Relaxed surfaces of Ga5Mn3Ni8 (Pm-3m)

Miller indices refer to the conventional cell with roughly a = 5.8 Å. A slab's termination, or an adsorbate's site, needn't be the most stable one. Unless it was free, the lattice is the bulk crystal's, which may come from another functional.

A (110) slab (15 Ga, 9 Mn and 24 Ni atoms, net moment 44.2 μB), relaxed in r2SCAN with the first 24 atoms held:
48
Lattice="5.7679 0 0 0 8.157 0 0 0 24.5018" pbc="T T F"
Ga 0 2.016 5.748
Ga 0 6.141 5.748
Mn 2.884 2.057 5.803
Mn 2.884 6.1 5.803
Ni 1.366 0 6.041
Ni 4.402 0 6.041
Ni 1.306 4.078 6.084
Ni 4.462 4.078 6.084
Ni 1.425 2.059 7.937
Ni 4.343 2.059 7.937
Ga 2.884 4.078 7.925
Ni 1.425 6.098 7.937
Ni 4.343 6.098 7.937
Mn 0 0 8
Ga 2.884 0 7.95
Ga 0 4.078 8.03
Ni 1.424 0 10.02
Ni 4.344 0 10.02
Ga 0 2.039 9.994
Mn 2.884 2.039 9.994
Ni 1.424 4.078 9.968
Ni 4.344 4.078 9.968
Ga 0 6.118 9.994
Mn 2.884 6.118 9.994
Ga 0 0 12.039
Ni 1.419 2.004 12.032
Ni 4.349 2.004 12.032
Mn 0 4.078 12.028
Ga 2.884 4.078 12.022
Ni 1.419 6.153 12.032
Ni 4.349 6.153 12.032
Ga 2.884 0 12.059
Ni 1.385 0 14.062
Ni 4.383 0 14.062
Mn 2.884 2.026 14.062
Ga 0 2.078 14.089
Ni 1.443 4.078 14.054
Ni 4.325 4.078 14.054
Ga 0 6.079 14.089
Mn 2.884 6.131 14.062
Ni 1.447 2.094 16.015
Ni 4.32 2.094 16.015
Ni 1.447 6.063 16.015
Ni 4.32 6.063 16.015
Ga 2.884 0 16.14
Ga 2.884 4.078 16.147
Mn 0 0 16.251
Ga 0 4.078 16.383

A (110) slab with H added as an adsorbate (30 Ga, 1 H, 18 Mn and 48 Ni atoms, net moment 88.4 μB), relaxed in r2SCAN with the first 48 atoms held:
97
Lattice="5.7679 8.157 0 -5.7679 8.157 0 0 0 24.5018" pbc="T T F"
Ga 0 4.078 5.624
Ga 0 12.235 5.624
Mn 0 0 5.764
Mn 0 8.157 5.764
Ga -2.884 4.078 5.851
Ga 2.884 4.078 5.851
Ga -2.884 8.157 5.869
Ga 2.884 8.157 5.869
Ni -1.447 2.094 5.989
Ni 1.447 2.094 5.989
Ni -1.447 6.063 5.989
Ni 1.447 6.063 5.989
Ni -1.447 10.251 5.989
Ni 1.447 10.251 5.989
Ni -1.447 14.22 5.989
Ni 1.447 14.22 5.989
Ga 0 2.073 7.916
Ni -1.438 4.078 7.939
Ni 1.438 4.078 7.939
Mn -2.884 6.129 7.94
Ga 0 6.084 7.916
Mn 2.884 6.129 7.94
Mn -2.884 10.185 7.94
Ga 0 10.23 7.916
Mn 2.884 10.185 7.94
Ni -1.438 12.235 7.939
Ni 1.438 12.235 7.939
Ga 0 14.241 7.916
Ni -4.377 8.157 7.953
Ni -1.391 8.157 7.953
Ni 1.391 8.157 7.953
Ni 4.377 8.157 7.953
Ga 0 0 9.968
Ni -1.424 2.014 9.968
Ni 1.424 2.014 9.968
Ga -2.884 4.078 9.968
Mn 0 4.078 9.968
Ga 2.884 4.078 9.968
Ni -4.344 6.143 9.968
Ni -1.424 6.143 9.968
Ni 1.424 6.143 9.968
Ni 4.344 6.143 9.968
Ga -2.884 8.157 9.968
Ga 0 8.157 9.968
Ga 2.884 8.157 9.968
Ni -1.424 10.171 9.968
Ni 1.424 10.171 9.968
Mn 0 12.235 9.968
Ga 0.001 2.045 12.017
Ni -1.453 4.083 12.029
Ni 1.453 4.074 12.029
Mn -2.884 6.126 12.009
Ga 0 6.112 12.017
Mn 2.884 6.124 12.018
Ni -4.355 8.157 11.955
Ni -1.413 8.157 11.955
Ni 1.424 8.157 11.986
Ni 4.344 8.157 11.986
Mn -2.884 10.188 12.01
Ga -0.001 10.202 12.017
Mn 2.884 10.19 12.018
Ni -1.453 12.231 12.029
Ni 1.453 12.24 12.029
Ga 0 14.269 12.017
Ga 0 4.079 13.953
Mn -5.749 8.157 14.018
Ga -2.884 8.157 13.983
Mn -0.019 8.157 14.018
Ga 0 12.236 13.953
Ni -1.422 2.053 14.069
Ni 1.444 2.059 14.072
Ga 2.884 4.089 14.087
Ni -1.443 6.099 14.071
Ni 1.422 6.105 14.069
Ga 2.884 8.157 14.062
Ni -1.444 10.216 14.072
Ni 1.422 10.21 14.069
Ga 2.884 12.225 14.086
Ni -1.422 14.262 14.069
Ni 1.443 14.256 14.071
Ni -1.293 4.069 15.913
Ni 1.293 4.089 15.913
Ni -1.293 12.246 15.913
Ni 1.293 12.226 15.913
Ni -4.309 8.158 15.975
Ni -1.459 8.158 15.975
Ni 1.356 8.158 15.966
Ni 4.412 8.158 15.966
Ga 0.017 2.001 16.234
Mn -2.884 6.052 16.231
Mn 2.884 6.104 16.199
Ga -0.017 6.157 16.234
Ga -0.017 10.158 16.234
Mn 2.884 10.211 16.199
Mn -2.884 10.262 16.234
Ga 0.017 14.314 16.234
H -2.884 8.169 16.904

A (110) slab (30 Ga, 18 Mn and 48 Ni atoms, net moment 88.7 μB), relaxed in r2SCAN with the first 48 atoms held:
96
Lattice="5.7679 8.157 0 -5.7679 8.157 0 0 0 24.5018" pbc="T T F"
Ga 0 4.078 5.624
Ga 0 12.235 5.624
Mn 0 0 5.764
Mn 0 8.157 5.764
Ga -2.884 4.078 5.851
Ga 2.884 4.078 5.851
Ga -2.884 8.157 5.869
Ga 2.884 8.157 5.869
Ni -1.447 2.094 5.989
Ni 1.447 2.094 5.989
Ni -1.447 6.063 5.989
Ni 1.447 6.063 5.989
Ni -1.447 10.251 5.989
Ni 1.447 10.251 5.989
Ni -1.447 14.22 5.989
Ni 1.447 14.22 5.989
Ga 0 2.073 7.916
Ni -1.438 4.078 7.939
Ni 1.438 4.078 7.939
Mn -2.884 6.129 7.94
Ga 0 6.084 7.916
Mn 2.884 6.129 7.94
Mn -2.884 10.185 7.94
Ga 0 10.23 7.916
Mn 2.884 10.185 7.94
Ni -1.438 12.235 7.939
Ni 1.438 12.235 7.939
Ga 0 14.241 7.916
Ni -4.377 8.157 7.953
Ni -1.391 8.157 7.953
Ni 1.391 8.157 7.953
Ni 4.377 8.157 7.953
Ga 0 0 9.968
Ni -1.424 2.014 9.968
Ni 1.424 2.014 9.968
Ga -2.884 4.078 9.968
Mn 0 4.078 9.968
Ga 2.884 4.078 9.968
Ni -4.344 6.143 9.968
Ni -1.424 6.143 9.968
Ni 1.424 6.143 9.968
Ni 4.344 6.143 9.968
Ga -2.884 8.157 9.968
Ga 0 8.157 9.968
Ga 2.884 8.157 9.968
Ni -1.424 10.171 9.968
Ni 1.424 10.171 9.968
Mn 0 12.235 9.968
Ga 0 2.042 12.014
Ni -1.449 4.078 12.027
Ni 1.449 4.079 12.027
Mn -2.884 6.122 12.019
Ga 0 6.115 12.014
Mn 2.884 6.122 12.019
Ni -4.336 8.157 11.968
Ni -1.432 8.157 11.968
Ni 1.431 8.157 11.967
Ni 4.337 8.157 11.967
Mn -2.884 10.192 12.019
Ga 0 10.199 12.014
Mn 2.884 10.192 12.019
Ni -1.449 12.236 12.027
Ni 1.449 12.235 12.027
Ga 0 14.272 12.014
Mn 0 0 13.991
Ga 0 4.079 13.959
Mn 0 8.157 13.991
Ga 0 12.236 13.959
Ni -1.425 2.059 14.068
Ni 1.424 2.059 14.068
Ga -2.884 4.079 14.083
Ga 2.884 4.078 14.083
Ni -1.424 6.098 14.068
Ni 1.425 6.098 14.068
Ga -2.884 8.157 14.056
Ga 2.884 8.157 14.052
Ni -1.424 10.216 14.068
Ni 1.425 10.216 14.068
Ni -1.425 14.255 14.068
Ni 1.424 14.255 14.068
Ni -1.3 4.079 15.915
Ni 1.3 4.078 15.915
Ni -1.3 12.235 15.915
Ni 1.3 12.236 15.915
Ni -4.41 8.157 15.958
Ni -1.358 8.157 15.958
Ni 1.362 8.157 15.957
Ni 4.406 8.157 15.957
Mn -2.884 6.103 16.199
Mn 2.884 6.102 16.198
Mn -2.884 10.211 16.199
Mn 2.884 10.212 16.198
Ga -0.001 2.016 16.252
Ga 0.001 6.141 16.252
Ga 0.001 10.173 16.252
Ga -0.001 14.298 16.252
